Relaxed structures: 4H SiC(10-10) on P42/mnm ZnF2(110)

2 cells of SiC(10-10) on 3 of ZnF2(110), with [1-210] along [001]; the film is strained by +1.9% and −1.3% in the plane and −0.2% along its normal. The learned potential PET-MAD placed the film on the substrate, for up to three pairs of terminations. DFT then relaxed up to 6 Å on each side of the interface, with the rest of the substrate held and the rest of the film rigid, and the same atoms of each slab alone.

The strained slab of 4H SiC(10-10) alone (56 C and 56 Si atoms), relaxed in r2SCAN+rVV10:
112
Lattice="3.132 0 0 0 19.8681 0 0 0 30.72" pbc="T T F"
C 1.077 6.257 6.64
C 1.078 16.191 6.641
Si 1.078 4.538 6.685
Si 1.079 14.472 6.686
C 2.644 3.688 7.241
C 2.645 13.622 7.242
Si 2.643 7.014 7.26
Si 2.644 16.949 7.26
C 2.643 8.855 7.442
C 2.644 18.79 7.443
Si 2.645 1.845 7.518
Si 2.645 11.778 7.518
Si 1.077 9.372 8.227
Si 1.077 19.306 8.227
C 1.079 1.321 8.302
C 1.079 11.255 8.303
C 2.644 6.34 9.147
C 2.644 16.274 9.146
Si 2.644 4.481 9.155
Si 2.644 14.415 9.156
C 1.077 3.834 10.016
Si 1.078 6.938 10.031
C 1.078 13.768 10.016
Si 1.078 16.872 10.031
Si 1.079 1.966 10.078
C 1.078 8.809 10.059
Si 1.079 11.9 10.079
C 1.078 18.742 10.06
C 2.645 1.359 10.923
Si 2.644 9.398 10.916
C 2.645 11.293 10.924
Si 2.644 19.332 10.916
Si 1.077 4.455 11.828
C 1.078 6.336 11.834
Si 1.077 14.389 11.828
C 1.078 16.27 11.834
Si 2.644 1.969 12.696
C 2.644 3.844 12.704
Si 2.643 6.936 12.711
C 2.644 8.811 12.703
Si 2.644 11.903 12.696
C 2.644 13.777 12.704
Si 2.643 16.87 12.711
C 2.644 18.745 12.703
C 1.079 1.369 13.572
Si 1.078 9.422 13.579
C 1.079 11.303 13.572
Si 1.078 19.356 13.579
Si 2.643 4.455 14.485
C 2.644 6.336 14.492
Si 2.643 14.389 14.485
C 2.644 16.27 14.492
Si 1.078 1.969 15.354
C 1.078 3.844 15.361
Si 1.077 6.936 15.368
C 1.078 8.811 15.36
Si 1.078 11.903 15.354
C 1.078 13.777 15.361
Si 1.077 16.87 15.368
C 1.078 18.745 15.36
C 2.645 1.369 16.23
Si 2.644 9.422 16.237
C 2.645 11.303 16.23
Si 2.644 19.356 16.237
Si 1.077 4.455 17.143
C 1.078 6.336 17.149
Si 1.077 14.389 17.143
C 1.078 16.27 17.149
Si 2.644 1.969 18.011
C 2.644 3.844 18.019
Si 2.643 6.936 18.026
C 2.644 8.811 18.018
Si 2.644 11.903 18.011
C 2.644 13.777 18.019
Si 2.643 16.87 18.026
C 2.644 18.745 18.018
C 1.079 1.369 18.888
Si 1.078 9.422 18.894
C 1.079 11.303 18.888
Si 1.078 19.356 18.894
Si 2.643 4.426 19.805
C 2.644 6.327 19.803
Si 2.643 14.36 19.805
C 2.644 16.261 19.803
Si 1.077 6.923 20.638
Si 1.077 16.857 20.638
Si 1.078 1.969 20.687
C 1.078 3.842 20.653
C 1.079 8.791 20.707
Si 1.078 11.903 20.687
C 1.078 13.777 20.653
C 1.079 18.725 20.707
C 2.645 1.368 21.55
Si 2.645 9.466 21.528
C 2.645 11.302 21.55
Si 2.645 19.4 21.528
C 1.075 6.3 22.429
C 1.075 16.234 22.429
Si 1.076 4.391 22.506
Si 1.076 14.325 22.506
C 2.642 3.849 23.238
Si 2.641 6.861 23.188
C 2.642 13.783 23.238
Si 2.641 16.795 23.188
Si 2.643 2.058 23.467
C 2.644 8.681 23.471
Si 2.643 11.992 23.467
C 2.644 18.615 23.471
Si 1.077 9.526 24.009
Si 1.077 19.46 24.009
C 1.077 1.302 24.06
C 1.077 11.236 24.06
